Relaxed surfaces of La2BiO2 (Cmme)

Miller indices refer to the conventional cell with roughly a = 14.2 Å, b = 5.8 Å, c = 11.6 Å. A slab's termination, or an adsorbate's site, needn't be the most stable one. Unless it was free, the lattice is the bulk crystal's, which may come from another functional.

A (312) slab (16 Bi, 32 La and 32 O atoms), relaxed in r2SCAN with the first 40 atoms held:
80
Lattice="11.1974 0 0 -2.2933 13.6667 0 0 0 26.4621" pbc="T T F"
O 4.418 1.982 10.912
O 6.644 5.398 10.912
O 8.871 8.815 10.912
O -0.101 12.231 10.912
La 2.534 3.211 11.666
La 6.303 3.187 11.704
Bi 10.017 3.198 11.684
Bi 1.046 6.617 11.686
La 4.76 6.628 11.666
La 8.529 6.604 11.704
La -0.442 10.02 11.704
Bi 3.272 10.034 11.686
La 6.986 10.044 11.666
La 1.784 13.437 11.704
Bi 5.498 13.447 11.684
La -1.985 13.461 11.666
O 2.192 1 12.458
O 4.418 4.417 12.458
O 6.644 7.833 12.458
O 8.871 11.25 12.458
O 11.164 0.019 14.004
O 2.192 3.435 14.004
O 4.418 6.852 14.004
O 6.644 10.269 14.004
La 1.851 1.224 14.796
Bi 5.565 1.235 14.776
La 9.279 1.248 14.758
La 4.077 4.641 14.796
La 0.308 4.665 14.758
Bi 7.791 4.654 14.778
Bi -1.18 8.071 14.778
La 2.534 8.081 14.758
La 6.303 8.057 14.796
Bi 1.046 11.484 14.776
La 4.76 11.498 14.758
La 8.529 11.474 14.796
O 2.192 5.87 15.55
O -0.034 2.454 15.55
O 4.418 9.287 15.55
O 6.644 12.704 15.55
O 6.595 0.563 7.857
O 8.82 3.98 7.857
O -0.15 7.395 7.858
O 2.077 10.812 7.858
La 8.479 1.77 8.537
La -0.493 5.185 8.538
La 1.735 8.601 8.538
La 3.961 12.019 8.537
La 4.73 1.778 8.624
La 6.955 5.195 8.624
La 9.183 8.611 8.624
La 0.212 12.027 8.624
Bi 0.938 1.809 8.677
Bi 3.161 5.225 8.681
Bi 5.396 8.655 8.681
Bi 7.625 12.071 8.676
O 6.602 2.992 9.324
O 8.829 6.408 9.325
O -0.141 9.824 9.325
O 2.084 13.241 9.325
O 8.98 1.444 17.137
O 0.009 4.86 17.138
O 2.233 8.278 17.137
O 4.459 11.695 17.137
Bi 3.45 2.627 17.781
La -0.344 2.656 17.838
Bi 5.673 6.043 17.785
La 1.881 6.074 17.838
Bi 7.89 9.447 17.786
La 4.106 9.491 17.838
Bi -1.079 12.864 17.781
La 6.332 12.907 17.838
La 7.103 2.666 17.925
La 9.33 6.082 17.925
La 0.357 9.499 17.925
La 2.582 12.917 17.924
O 6.761 0.456 18.604
O 8.988 3.872 18.605
O 0.016 7.289 18.605
O 2.24 10.707 18.604

A (112) slab (12 Bi, 24 La and 24 O atoms), relaxed in r2SCAN with the first 24 atoms held:
60
Lattice="7.6755 0 0 -3.3456 15.7262 0 0 0 27.4029" pbc="T T F"
Bi 1.624 3.782 11.743
Bi 2.706 7.714 11.743
Bi 3.789 11.643 11.74
Bi -2.804 15.574 11.74
O 4.379 0.908 12.721
O 5.461 4.839 12.721
O -1.132 8.771 12.721
O -0.049 12.702 12.722
La 6.046 2.563 13.056
La -0.547 6.495 13.056
La 0.535 10.427 13.056
La 1.618 14.358 13.056
La 2.712 1.368 14.347
La 3.795 5.299 14.347
La 4.877 9.231 14.347
La -1.716 13.163 14.347
O 4.379 3.024 14.681
O 5.461 6.955 14.681
O -1.132 10.887 14.682
O -0.049 14.819 14.681
Bi 7.134 0.152 15.663
Bi 0.541 4.084 15.663
Bi 1.624 8.012 15.66
Bi 2.706 11.944 15.66
Bi 3.493 7.467 8.693
Bi -2.017 15.33 8.691
O 6.607 4.503 8.795
O 1.096 12.366 8.795
O 5.433 0.651 8.853
O -0.078 8.514 8.853
La 0.369 6.272 9.099
La 2.534 14.135 9.099
La 7.026 2.283 9.164
La 1.515 10.147 9.163
La 3.778 1.077 10.44
La 4.902 4.994 10.429
La -1.732 8.94 10.44
La -0.608 12.857 10.429
O 5.446 2.733 10.76
O -1.127 6.656 10.781
O -0.065 10.596 10.759
O 1.038 14.519 10.781
O 3.292 1.207 16.622
O 4.395 5.13 16.644
O 5.457 9.07 16.622
O -1.116 12.993 16.643
La 4.938 2.869 16.974
La 6.062 6.786 16.963
La -0.572 10.732 16.974
La 0.552 14.649 16.963
La 2.815 5.58 18.24
La -2.696 13.443 18.239
La 1.796 1.591 18.304
La 3.961 9.455 18.304
O 4.408 7.213 18.55
O -1.103 15.076 18.55
O 3.234 3.36 18.608
O -2.277 11.224 18.608
Bi 6.347 0.396 18.712
Bi 0.837 8.259 18.71

A (212) slab (24 Bi, 48 La and 48 O atoms), relaxed in r2SCAN with the first 52 atoms held:
120
Lattice="16.3114 0 0 8.1614 16.3992 0 0 0 26.2535" pbc="T T F"
O 2.035 0.044 11.358
O 6.113 0.044 11.358
O 10.19 0.044 11.358
O 14.268 0.044 11.358
Bi 6.115 4.144 11.359
Bi 10.193 4.144 11.359
Bi 14.268 4.143 11.357
Bi 18.346 4.143 11.357
O 6.115 8.243 11.358
O 10.193 8.243 11.358
O 14.271 8.243 11.358
O 18.349 8.243 11.358
La 4.076 7.19 11.962
La 8.154 7.19 11.962
La 12.232 7.19 11.962
La 16.31 7.19 11.962
La 6.117 10.311 12.523
La 10.195 10.311 12.523
La 14.273 10.311 12.523
La 18.35 10.311 12.523
O 4.075 1.058 13.127
O 8.153 1.058 13.127
O 12.231 1.058 13.127
O 16.309 1.058 13.127
O 8.156 9.257 13.127
O 12.234 9.257 13.127
O 16.311 9.257 13.127
O 20.389 9.257 13.127
Bi 8.156 13.356 13.125
Bi 12.234 13.357 13.126
Bi 16.314 13.358 13.128
Bi 20.392 13.358 13.128
La 2.036 0.004 13.731
La 6.114 0.004 13.731
La 10.192 0.004 13.731
La 14.27 0.004 13.731
La 4.076 3.126 14.291
La 8.154 3.125 14.292
La 12.232 3.125 14.292
La 16.31 3.126 14.292
O 2.038 2.072 14.896
O 6.115 2.072 14.896
O 10.193 2.072 14.896
O 14.271 2.072 14.896
Bi 6.118 6.172 14.897
Bi 10.193 6.171 14.894
Bi 14.271 6.171 14.895
Bi 18.352 6.172 14.897
O 6.118 10.271 14.896
O 10.196 10.271 14.896
O 14.274 10.271 14.896
O 18.352 10.271 14.896
O 14.289 6.524 7.806
O 10.174 6.56 7.803
O 18.394 6.242 7.87
O 6.08 6.297 7.865
La 12.235 5.492 8.29
La 16.252 5.422 8.385
La 8.214 5.484 8.355
La 4.083 5.368 8.528
Bi 14.321 2.741 8.582
Bi 10.114 2.768 8.605
La 6.113 8.441 9.067
La 18.348 8.384 9.058
La 10.192 8.537 9.074
La 14.276 8.496 9.067
O 4.084 7.353 9.563
O 8.15 7.426 9.565
O 12.235 7.433 9.559
O 16.306 7.394 9.562
Bi 16.646 11.428 9.63
Bi 20.112 11.404 9.6
O 20.402 15.34 9.643
O 12.233 15.423 9.628
O 16.275 15.382 9.631
Bi 7.95 11.415 9.704
O 8.185 15.347 9.653
Bi 12.346 11.489 9.842
La 14.27 14.402 10.141
La 18.353 14.438 10.102
La 22.434 14.398 10.126
La 10.19 14.369 10.158
La 8.171 1.04 10.746
La 12.24 1.034 10.7
La 16.285 1.032 10.739
La 4.061 1.032 10.8
La 12.215 9.275 15.507
La 16.326 9.283 15.454
La 20.413 9.283 15.514
La 8.147 9.281 15.554
La 14.277 12.312 16.113
La 18.358 12.346 16.095
La 22.425 12.317 16.128
La 10.194 12.276 16.151
Bi 16.201 15.226 16.412
Bi 20.598 15.3 16.55
O 12.273 11.333 16.622
O 16.314 11.292 16.625
O 8.146 11.375 16.61
O 20.362 11.367 16.6
Bi 11.902 15.286 16.623
O 4.081 2.921 16.691
O 8.151 2.882 16.695
O 12.237 2.89 16.688
O 16.303 2.962 16.691
Bi 8.436 15.31 16.653
La 6.111 1.819 17.187
La 10.194 1.779 17.179
La 2.038 1.932 17.196
La 14.273 1.875 17.187
Bi 10.273 7.547 17.649
La 16.303 4.947 17.726
Bi 6.066 7.574 17.672
La 12.173 4.832 17.898
La 4.135 4.894 17.868
La 8.151 4.823 17.964
O 6.098 3.791 18.448
O 14.306 4.018 18.388
O 18.304 4.073 18.383
O 10.213 3.755 18.451

A (512) slab (20 Bi, 40 La and 40 O atoms), relaxed in r2SCAN with the first 36 atoms held:
100
Lattice="13.8577 0 0 6.6496 14.6323 0 0 0 26.7252" pbc="T T F"
O 5.478 2.698 11.32
O 3.676 6.356 11.32
O 15.731 10.015 11.32
O 13.929 13.673 11.32
Bi 13.606 2.153 11.903
Bi 11.807 5.81 11.905
Bi 10.005 9.468 11.904
Bi 8.2 13.128 11.903
O 7.879 1.607 12.487
O 6.077 5.265 12.487
O 4.275 8.923 12.487
O 16.331 12.581 12.487
La 10.003 2.652 12.658
La 8.201 6.31 12.658
La 6.399 9.968 12.658
La 18.455 13.626 12.658
La 6.355 3.129 13.483
La 4.553 6.787 13.483
La 16.609 10.445 13.483
La 14.806 14.103 13.483
O 10.281 0.516 13.654
O 8.479 4.174 13.654
O 6.677 7.832 13.654
O 18.733 11.49 13.654
Bi 2.749 3.629 14.237
Bi 14.805 7.287 14.236
Bi 13.006 10.943 14.238
Bi 11.204 14.601 14.238
O 10.88 3.082 14.821
O 9.078 6.74 14.821
O 7.276 10.398 14.821
O 19.332 14.056 14.821
La 0.949 0.469 14.991
La 13.004 4.127 14.992
La 11.202 7.785 14.991
La 9.4 11.443 14.991
O 13.647 2.181 8.041
O 8.239 13.139 8.043
O 11.787 5.789 8.076
O 9.969 9.457 8.08
La 1.777 3.174 8.15
La 13.772 6.791 8.184
La 11.966 10.421 8.192
La 10.237 14.105 8.156
La 0.047 0.03 8.994
O 2.301 1.138 9.005
La 12.042 3.637 9.009
La 10.175 7.273 9.028
La 8.413 10.977 9.011
O 14.306 4.77 9.051
O 12.458 8.398 9.076
O 10.688 12.078 9.059
Bi 10.494 0.262 9.372
Bi 18.658 11.817 9.372
Bi 8.658 4.089 9.544
Bi 6.717 8.023 9.547
O 4.843 0.105 10.029
O 3.055 3.788 10.013
O 15.078 7.427 10.035
O 13.239 11.054 10.058
La 7.064 1.201 10.381
La 5.301 4.886 10.366
La 17.306 8.522 10.38
La 15.44 12.142 10.399
La 3.338 1.655 11.187
La 15.392 5.296 11.201
La 13.559 8.932 11.221
La 11.751 12.612 11.217
La 11.114 0.927 15.824
La 9.32 4.587 15.786
La 7.509 8.236 15.822
La 5.756 11.923 15.778
O 11.537 5.675 16.012
O 7.955 13.006 16.002
O 13.3 2 16.059
O 9.694 9.316 16.058
Bi 7.661 1.433 16.713
Bi 5.8 5.2 16.714
Bi 17.798 9.037 16.794
Bi 16.224 12.238 16.798
O 1.847 0.916 17.213
O 13.884 4.553 17.23
O 12.052 8.208 17.248
O 10.286 11.879 17.223
La 4.019 1.969 17.313
La 16.027 5.628 17.341
La 12.428 12.947 17.343
La 14.205 9.255 17.364
La 14.241 2.447 18.085
La 12.357 6.072 18.081
La 10.592 9.775 18.095
La 8.78 13.418 18.075
O 2.439 3.48 18.217
O 14.458 7.108 18.24
O 12.661 10.785 18.244
O 10.891 14.447 18.216
Bi 9.558 2.943 18.83
Bi 8.154 5.788 18.826
Bi 6.116 10.352 18.88
Bi 18.594 13.154 18.883
